Relaxed structures from a DFT study of these cases:
- the W-B pair (W on Cu's site and interstitial B) in Cu (Fm-3m); 108-site supercell
- W on Cu's site in Cu (Fm-3m); 108-site supercell
- interstitial B in Cu (Fm-3m); 108-site supercell

They can include metastable forms, forms that only their symmetry keeps from distorting, and reference structures, such as a clean host or a free molecule. Many lattices were held, and may come from another functional. Learned potentials proposed many of the starting structures, and made any amorphous part.

A supercell with W in place of Cu (107 Cu and 1 W atoms), relaxed in r2SCAN:
108
Lattice="0 0 10.7158 10.7158 0 0 0 10.7158 0" pbc="T T T"
Cu 0.011 0 0
Cu 3.561 0 0
W 7.144 0 0
Cu 1.786 1.79 0
Cu 5.327 1.817 0
Cu 8.961 1.817 0
Cu 0.014 3.586 0
Cu 3.558 3.586 0
Cu 7.144 3.583 0
Cu 1.786 5.358 0
Cu 5.354 5.358 0
Cu 8.934 5.358 0
Cu 0.014 7.13 0
Cu 3.558 7.13 0
Cu 7.144 7.132 0
Cu 1.786 8.926 0
Cu 5.327 8.899 0
Cu 8.961 8.899 0
Cu 1.786 0 1.79
Cu 5.327 0 1.817
Cu 8.961 0 1.817
Cu 0.012 1.797 1.797
Cu 3.56 1.797 1.797
Cu 7.144 1.817 1.817
Cu 1.786 3.579 1.792
Cu 5.347 3.584 1.797
Cu 8.941 3.584 1.797
Cu 0.007 5.358 1.792
Cu 3.565 5.358 1.792
Cu 7.144 5.358 1.79
Cu 1.786 7.137 1.792
Cu 5.347 7.132 1.797
Cu 8.941 7.132 1.797
Cu 0.012 8.919 1.797
Cu 3.56 8.919 1.797
Cu 7.144 8.899 1.817
Cu 0.014 0 3.586
Cu 3.558 0 3.586
Cu 7.144 0 3.583
Cu 1.786 1.792 3.579
Cu 5.347 1.797 3.584
Cu 8.941 1.797 3.584
Cu 0.006 3.578 3.578
Cu 3.566 3.578 3.578
Cu 7.144 3.586 3.586
Cu 1.786 5.358 3.577
Cu 5.352 5.358 3.579
Cu 8.935 5.358 3.579
Cu 0.006 7.138 3.578
Cu 3.566 7.138 3.578
Cu 7.144 7.13 3.586
Cu 1.786 8.924 3.579
Cu 5.347 8.919 3.584
Cu 8.941 8.919 3.584
Cu 1.786 0 5.358
Cu 5.354 0 5.358
Cu 8.934 0 5.358
Cu 0.007 1.792 5.358
Cu 3.565 1.792 5.358
Cu 7.144 1.79 5.358
Cu 1.786 3.577 5.358
Cu 5.352 3.579 5.358
Cu 8.935 3.579 5.358
Cu 0.005 5.358 5.358
Cu 3.567 5.358 5.358
Cu 7.144 5.358 5.358
Cu 1.786 7.139 5.358
Cu 5.352 7.137 5.358
Cu 8.935 7.137 5.358
Cu 0.007 8.924 5.358
Cu 3.565 8.924 5.358
Cu 7.144 8.926 5.358
Cu 0.014 0 7.13
Cu 3.558 0 7.13
Cu 7.144 0 7.132
Cu 1.786 1.792 7.137
Cu 5.347 1.797 7.132
Cu 8.941 1.797 7.132
Cu 0.006 3.578 7.138
Cu 3.566 3.578 7.138
Cu 7.144 3.586 7.13
Cu 1.786 5.358 7.139
Cu 5.352 5.358 7.137
Cu 8.935 5.358 7.137
Cu 0.006 7.138 7.138
Cu 3.566 7.138 7.138
Cu 7.144 7.13 7.13
Cu 1.786 8.924 7.137
Cu 5.347 8.919 7.132
Cu 8.941 8.919 7.132
Cu 1.786 0 8.926
Cu 5.327 0 8.899
Cu 8.961 0 8.899
Cu 0.012 1.797 8.919
Cu 3.56 1.797 8.919
Cu 7.144 1.817 8.899
Cu 1.786 3.579 8.924
Cu 5.347 3.584 8.919
Cu 8.941 3.584 8.919
Cu 0.007 5.358 8.924
Cu 3.565 5.358 8.924
Cu 7.144 5.358 8.926
Cu 1.786 7.137 8.924
Cu 5.347 7.132 8.919
Cu 8.941 7.132 8.919
Cu 0.012 8.919 8.919
Cu 3.56 8.919 8.919
Cu 7.144 8.899 8.899

A supercell with W in place of Cu and interstitial B (1 B, 107 Cu and 1 W atoms), relaxed in r2SCAN:
109
Lattice="0 0 10.7158 10.7158 0 0 0 10.7158 0" pbc="T T T"
Cu 1.786 0 1.781
Cu 5.176 0 1.796
Cu 9.111 0 1.796
Cu 0.037 1.82 1.791
Cu 3.535 1.82 1.791
Cu 7.144 1.967 1.796
Cu 1.786 3.591 1.791
Cu 5.324 3.609 1.791
Cu 8.964 3.609 1.791
Cu 0.019 5.358 1.791
Cu 3.553 5.358 1.791
Cu 7.144 5.358 1.781
Cu 1.786 7.125 1.791
Cu 5.324 7.107 1.791
Cu 8.964 7.107 1.791
Cu 7.144 8.748 1.796
Cu 0.037 8.896 1.791
Cu 3.535 8.896 1.791
B 7.144 0 1.934
Cu 0.035 0 3.6
Cu 3.537 0 3.6
Cu 1.786 1.801 3.584
Cu 5.353 1.791 3.595
Cu 8.935 1.791 3.595
Cu 0.004 3.576 3.578
Cu 3.568 3.576 3.578
Cu 7.144 3.607 3.6
Cu 1.786 5.358 3.577
Cu 5.343 5.358 3.584
Cu 8.945 5.358 3.584
Cu 0.004 7.14 3.578
Cu 3.568 7.14 3.578
Cu 7.144 7.109 3.6
Cu 1.786 8.915 3.584
Cu 5.353 8.925 3.595
Cu 8.935 8.925 3.595
Cu 7.144 0 3.843
Cu 1.786 0 5.362
Cu 5.31 0 5.418
Cu 8.977 0 5.418
Cu 0.012 1.799 5.361
Cu 3.56 1.799 5.361
Cu 7.144 1.834 5.418
Cu 1.786 3.582 5.353
Cu 5.345 3.584 5.361
Cu 8.943 3.584 5.361
Cu 0.01 5.358 5.353
Cu 3.562 5.358 5.353
Cu 7.144 5.358 5.362
Cu 1.786 7.134 5.353
Cu 5.345 7.132 5.361
Cu 8.943 7.132 5.361
Cu 0.012 8.917 5.361
Cu 3.56 8.917 5.361
Cu 7.144 8.882 5.418
Cu 0.042 0 7.133
Cu 3.53 0 7.133
Cu 1.786 1.804 7.133
Cu 5.333 1.811 7.143
Cu 8.955 1.811 7.143
Cu 0.014 3.586 7.133
Cu 3.558 3.586 7.133
Cu 7.144 3.614 7.133
Cu 1.786 5.358 7.13
Cu 5.34 5.358 7.133
Cu 8.948 5.358 7.133
Cu 0.014 7.13 7.133
Cu 3.558 7.13 7.133
Cu 7.144 7.102 7.133
Cu 1.786 8.912 7.133
Cu 5.333 8.904 7.143
Cu 8.955 8.904 7.143
Cu 7.144 0 7.151
Cu 1.786 0 8.917
Cu 5.284 0 8.875
Cu 9.004 0 8.875
Cu 0.028 1.809 8.91
Cu 3.544 1.809 8.91
Cu 7.144 1.86 8.875
Cu 1.786 3.588 8.917
Cu 5.335 3.6 8.91
Cu 8.953 3.6 8.91
Cu 0.016 5.358 8.917
Cu 3.556 5.358 8.917
Cu 7.144 5.358 8.917
Cu 1.786 7.128 8.917
Cu 5.335 7.116 8.91
Cu 8.953 7.116 8.91
Cu 0.028 8.907 8.91
Cu 3.544 8.907 8.91
Cu 7.144 8.855 8.875
W 7.144 0 10.605
Cu 0.033 0 10.688
Cu 3.539 0 10.688
Cu 1.786 1.801 10.705
Cu 5.313 1.831 10.686
Cu 8.975 1.831 10.686
Cu 0.022 3.593 10.709
Cu 3.55 3.593 10.709
Cu 7.144 3.605 10.688
Cu 1.786 5.358 10.708
Cu 5.343 5.358 10.705
Cu 8.945 5.358 10.705
Cu 0.022 7.122 10.709
Cu 3.55 7.122 10.709
Cu 7.144 7.111 10.688
Cu 1.786 8.915 10.705
Cu 5.313 8.885 10.686
Cu 8.975 8.885 10.686

A supercell with W in place of Cu and interstitial B (1 B, 107 Cu and 1 W atoms), relaxed in r2SCAN:
109
Lattice="0 0 10.7158 10.7158 0 0 0 10.7158 0" pbc="T T T"
W 7.16 0 0.023
Cu 10.666 0 0.046
Cu 1.778 1.789 0.005
Cu 5.346 1.838 0.017
Cu 8.95 1.834 0.015
Cu 0.009 3.591 0.008
Cu 3.56 3.611 0.026
Cu 7.15 3.592 0.009
Cu 1.775 5.358 0.012
Cu 5.366 5.358 0.015
Cu 8.937 5.358 0.01
Cu 0.009 7.125 0.008
Cu 3.56 7.105 0.026
Cu 7.15 7.124 0.009
Cu 1.778 8.927 0.005
Cu 5.346 8.878 0.017
Cu 8.95 8.882 0.015
Cu 3.598 0 0.132
Cu 1.77 0 1.81
Cu 8.952 0 1.841
Cu 0.006 1.802 1.8
Cu 3.564 1.815 1.821
Cu 7.15 1.83 1.826
Cu 1.781 3.579 1.793
Cu 5.355 3.595 1.807
Cu 8.943 3.593 1.804
Cu 0.006 5.358 1.799
Cu 3.563 5.358 1.805
Cu 7.153 5.358 1.799
Cu 1.781 7.137 1.793
Cu 5.355 7.12 1.807
Cu 8.943 7.123 1.804
Cu 0.006 8.914 1.8
Cu 3.564 8.901 1.821
Cu 7.15 8.886 1.826
Cu 5.359 0 1.851
Cu 0.006 0 3.586
Cu 3.562 0 3.59
Cu 7.16 0 3.578
Cu 1.776 1.799 3.575
Cu 5.36 1.811 3.584
Cu 8.945 1.807 3.583
Cu 0.006 3.581 3.578
Cu 3.563 3.589 3.576
Cu 7.154 3.594 3.587
Cu 1.778 5.358 3.577
Cu 5.361 5.358 3.58
Cu 8.944 5.358 3.581
Cu 0.006 7.135 3.578
Cu 3.563 7.127 3.576
Cu 7.154 7.122 3.587
Cu 1.776 8.917 3.575
Cu 5.36 8.904 3.584
Cu 8.945 8.909 3.583
Cu 1.765 0 5.337
Cu 5.389 0 5.32
Cu 8.932 0 5.34
Cu 3.566 1.818 5.326
Cu 7.153 1.798 5.347
Cu 5.36 3.587 5.348
Cu 3.565 5.358 5.344
Cu 5.36 7.129 5.348
Cu 3.566 8.897 5.326
Cu 7.153 8.917 5.347
Cu 0.003 1.797 5.354
Cu 1.78 3.577 5.357
Cu 8.941 3.584 5.352
Cu 0.005 5.358 5.355
Cu 7.154 5.358 5.352
Cu 1.78 7.139 5.357
Cu 8.941 7.132 5.352
Cu 0.003 8.919 5.354
Cu 3.587 0 6.974
Cu 7.171 0 7.11
Cu 10.688 0 7.1
Cu 1.778 1.79 7.141
Cu 5.364 1.814 7.109
Cu 8.934 1.808 7.118
Cu 0.001 3.581 7.133
Cu 3.567 3.604 7.114
Cu 7.15 3.591 7.121
Cu 1.775 5.358 7.131
Cu 5.365 5.358 7.121
Cu 8.938 5.358 7.128
Cu 0.001 7.135 7.133
Cu 3.567 7.112 7.114
Cu 7.15 7.125 7.121
Cu 1.778 8.926 7.141
Cu 5.364 8.902 7.109
Cu 8.934 8.908 7.118
Cu 1.561 0 8.943
B 3.475 0 8.901
Cu 5.438 0 8.871
Cu 8.965 0 8.903
Cu 7.162 1.829 8.9
Cu 10.678 1.834 8.923
Cu 3.579 1.946 8.926
Cu 1.76 3.603 8.927
Cu 5.377 3.619 8.917
Cu 8.93 3.598 8.919
Cu 3.564 5.358 8.925
Cu 7.157 5.358 8.924
Cu 10.706 5.358 8.925
Cu 1.76 7.113 8.927
Cu 5.377 7.097 8.917
Cu 8.93 7.117 8.919
Cu 3.579 8.77 8.926
Cu 7.162 8.887 8.9
Cu 10.678 8.882 8.923

A supercell with W in place of Cu and interstitial B (1 B, 107 Cu and 1 W atoms), relaxed in r2SCAN:
109
Lattice="0 0 10.7158 10.7158 0 0 0 10.7158 0" pbc="T T T"
Cu 0.014 0 0
Cu 3.589 0.015 0.015
Cu 1.78 1.792 0.015
Cu 5.325 1.851 0.014
Cu 3.551 3.601 0.016
Cu 7.144 3.586 0
Cu 10.702 3.559 0.01
Cu 1.766 5.338 0.014
Cu 5.359 5.366 0.009
Cu 8.936 5.352 0.015
Cu 0.029 7.123 0.016
Cu 3.509 7.08 0.039
Cu 7.159 7.161 0.015
Cu 1.794 8.931 0.009
Cu 8.995 8.897 0.014
Cu 5.187 8.758 0.338
Cu 1.78 0.015 1.792
Cu 3.564 1.805 1.805
Cu 7.123 1.761 1.761
Cu 10.693 1.778 1.778
Cu 8.922 3.549 1.778
Cu 1.767 3.563 1.794
Cu 5.355 3.59 1.802
Cu 3.548 5.334 1.813
Cu 10.707 5.339 1.794
Cu 7.159 5.352 1.792
Cu 1.762 7.12 1.813
Cu 8.948 7.136 1.805
Cu 0.019 8.927 1.802
Cu 8.905 10.695 1.761
Cu 5.325 0.014 1.851
Cu 5.343 7.037 1.9
Cu 3.465 8.915 1.9
Cu 7.157 8.897 1.851
Cu 8.922 1.778 3.549
Cu 3.551 0.016 3.601
Cu 7.144 0 3.586
Cu 10.702 0.01 3.559
Cu 1.767 1.794 3.563
Cu 5.355 1.802 3.59
Cu 3.557 3.576 3.576
Cu 7.154 3.559 3.559
Cu 10.703 3.56 3.56
Cu 1.77 5.342 3.576
Cu 5.359 5.331 3.605
Cu 8.937 5.339 3.563
Cu 0.004 7.129 3.576
Cu 3.547 7.119 3.605
Cu 7.16 7.123 3.601
Cu 1.759 8.931 3.605
Cu 5.344 8.916 3.592
Cu 8.946 8.927 3.59
Cu 1.766 0.014 5.338
Cu 3.548 1.813 5.334
Cu 10.707 1.794 5.339
Cu 1.77 3.576 5.342
Cu 5.359 3.605 5.331
Cu 8.937 3.563 5.339
Cu 0.004 5.342 5.342
Cu 7.158 5.338 5.338
Cu 8.956 7.12 5.334
Cu 0.033 8.931 5.331
Cu 5.359 0.009 5.366
Cu 8.936 0.015 5.352
Cu 7.159 1.792 5.352
Cu 3.563 5.359 5.359
Cu 1.787 7.135 5.359
Cu 5.357 7.14 5.364
Cu 3.568 8.929 5.364
Cu 7.152 8.931 5.366
Cu 5.343 1.9 7.037
Cu 9.044 8.915 7.037
Cu 0.029 0.016 7.123
Cu 3.509 0.039 7.08
Cu 1.762 1.813 7.12
Cu 8.948 1.805 7.136
Cu 0.004 3.576 7.129
Cu 3.547 3.605 7.119
Cu 7.16 3.601 7.123
Cu 8.956 5.334 7.12
Cu 1.787 5.359 7.135
Cu 5.357 5.364 7.14
Cu 0.033 7.119 7.119
Cu 3.571 7.143 7.143
Cu 7.183 7.08 7.08
Cu 1.792 8.929 7.14
Cu 7.159 0.015 7.161
Cu 5.373 8.945 7.158
Cu 5.187 0.338 8.758
Cu 7.482 8.758 8.758
Cu 1.794 0.009 8.931
Cu 8.995 0.014 8.897
Cu 0.019 1.802 8.927
Cu 3.465 1.9 8.915
Cu 7.157 1.851 8.897
Cu 1.759 3.605 8.931
Cu 5.344 3.592 8.916
Cu 8.946 3.59 8.927
Cu 0.033 5.331 8.931
Cu 3.568 5.364 8.929
Cu 7.152 5.366 8.931
Cu 9.044 7.037 8.915
Cu 1.792 7.14 8.929
Cu 5.373 7.158 8.945
Cu 0.02 8.916 8.916
Cu 3.586 8.945 8.945
B 5.672 9.244 9.244
W 6.989 10.561 10.561
Cu 8.905 1.761 10.695
